Relaxed structures: I41/amd Sn(100) on P-6m2 WN(10-10)

4 cells of Sn(100) on 9 of WN(10-10), with [001] along [2-423]; the film is strained by +1.9% and −2.5% in the plane and +0.6% along its normal. The learned potential PET-MAD placed the film on the substrate, for up to three pairs of terminations. DFT then relaxed up to 6 Å on each side of the interface, with the rest of the substrate held and the rest of the film rigid, and the same atoms of each slab alone.

The interface (N45Sn32W45), relaxed in r2SCAN+rVV10:
122
Lattice="-5.6898 2.8878 0 -2.8449 -11.5511 0 0 0 35.84" pbc="T T F"
W -5.689 -8.666 7.037
W -2.845 -8.666 7.037
W -5.689 -5.778 7.037
W -2.845 -5.778 7.037
W -5.689 -2.89 7.037
W -2.845 -2.89 7.037
W -5.689 -0.003 7.037
W -2.845 -0.002 7.037
W -5.689 2.885 7.037
N -4.266 -10.109 7.748
N -7.111 -7.222 7.748
N -4.266 -7.221 7.748
N -7.111 -4.334 7.748
N -4.266 -4.334 7.748
N -1.422 -4.334 7.748
N -4.266 -1.446 7.748
N -1.422 -1.446 7.748
N -4.266 1.442 7.748
W -7.114 -8.665 9.403
W -4.269 -8.665 9.403
W -7.114 -5.777 9.403
W -4.269 -5.777 9.403
W -1.424 -5.777 9.403
W -4.269 -2.889 9.403
W -1.424 -2.889 9.403
W -4.269 -0.001 9.403
W -1.424 -0.002 9.403
N -2.845 -10.106 10.247
N -5.69 -7.218 10.247
N -2.845 -7.218 10.247
N -5.69 -4.33 10.247
N -2.845 -4.33 10.247
N -5.69 -1.442 10.247
N -2.845 -1.442 10.247
N -5.69 1.445 10.247
N -2.845 1.445 10.247
W -5.69 -8.663 11.881
W -2.845 -8.663 11.881
W -5.69 -5.776 11.881
W -2.845 -5.776 11.881
W -5.69 -2.888 11.881
W -2.845 -2.888 11.881
W -5.69 0 11.881
W -2.845 0 11.881
W 0 0 11.881
N -4.267 -10.107 12.702
N -7.112 -7.219 12.702
N -4.267 -7.219 12.702
N -7.112 -4.332 12.702
N -4.267 -4.332 12.702
N -1.422 -4.332 12.702
N -4.267 -1.444 12.702
N -1.422 -1.444 12.702
N -4.267 1.444 12.702
W -7.108 -8.662 14.361
W -4.27 -8.663 14.362
W -7.112 -5.774 14.36
W -4.268 -5.775 14.357
W -7.11 -2.887 14.361
W -4.267 -2.888 14.362
W -1.425 -2.888 14.361
W -4.264 0.001 14.361
W -1.428 -0.001 14.36
N -5.691 -10.101 15.125
N -2.851 -10.11 15.123
N -5.682 -7.217 15.123
N -2.851 -7.22 15.128
N -5.682 -4.33 15.126
N -2.856 -4.334 15.127
N -2.852 -1.452 15.126
N -5.679 -1.441 15.128
N -5.689 1.445 15.13
W -2.847 -11.548 16.789
W -5.691 -8.661 16.774
W -2.835 -8.672 16.791
W -5.706 -5.767 16.778
W -2.83 -5.785 16.785
W -5.704 -2.882 16.787
W -2.838 -2.892 16.781
W -5.702 0.005 16.787
W -2.838 -0.004 16.769
N -4.263 -10.118 17.545
N -7.116 -7.221 17.495
N -7.108 -4.332 17.508
N -1.421 -4.331 17.485
N -1.437 -1.455 17.532
N -4.284 -7.217 17.578
N -4.253 -4.34 17.589
N -4.279 -1.427 17.585
N -4.253 1.456 17.562
Sn -4.722 -7.335 19.884
Sn -3.866 -4.447 19.903
Sn -4.631 -0.988 19.916
Sn -3.914 1.939 19.9
Sn -3.876 -10.938 19.986
Sn -1.707 -2.307 19.997
Sn -7.498 -5.908 20.094
Sn -6.817 -3.035 20.084
Sn -3.818 -7.772 22.933
Sn -6.678 -6.351 22.948
Sn -1.018 -2.711 22.946
Sn -1.849 0.936 22.938
Sn -4.682 2.352 22.932
Sn -1.832 -5.56 22.961
Sn -4.709 -4.123 22.958
Sn -3.832 -1.286 22.955
Sn -3.937 -10.971 25.909
Sn -6.782 -9.527 25.909
Sn -4.603 -7.416 25.905
Sn -7.448 -5.972 25.905
Sn -3.937 -4.473 25.909
Sn -6.782 -3.03 25.909
Sn -1.758 -2.362 25.905
Sn -4.603 -0.918 25.905
Sn -3.969 -7.699 28.814
Sn -6.813 -6.255 28.814
Sn -1.71 -5.648 28.825
Sn -4.555 -4.204 28.825
Sn -1.124 -2.645 28.814
Sn -3.969 -1.201 28.814
Sn -1.71 0.849 28.825
Sn -4.555 2.293 28.825

The strained slab of I41/amd Sn(100) alone (Sn32), relaxed in r2SCAN+rVV10:
32
Lattice="-5.6898 2.8878 0 -2.8449 -11.5511 0 0 0 22.4" pbc="T T F"
Sn -4.414 -7.585 6.745
Sn -7.258 -6.141 6.745
Sn -1.552 -2.536 6.743
Sn -4.397 -1.092 6.744
Sn -4.16 -4.393 6.752
Sn -7.004 -2.949 6.752
Sn -1.331 0.665 6.75
Sn -4.176 2.109 6.75
Sn -4.173 -7.648 9.686
Sn -7.018 -6.204 9.686
Sn -1.558 -5.773 9.693
Sn -4.403 -4.33 9.693
Sn -1.323 -2.595 9.686
Sn -4.168 -1.152 9.686
Sn -1.562 0.725 9.694
Sn -4.407 2.168 9.693
Sn -4.616 -7.456 12.673
Sn -7.461 -6.012 12.673
Sn -3.95 -4.514 12.676
Sn -6.795 -3.07 12.676
Sn -1.772 -2.402 12.673
Sn -4.616 -0.958 12.673
Sn -1.106 0.54 12.676
Sn -3.95 1.984 12.676
Sn -3.982 -7.739 15.582
Sn -6.827 -6.295 15.582
Sn -1.723 -5.688 15.593
Sn -4.568 -4.245 15.593
Sn -1.137 -2.685 15.582
Sn -3.982 -1.241 15.582
Sn -1.723 0.809 15.593
Sn -4.568 2.253 15.593
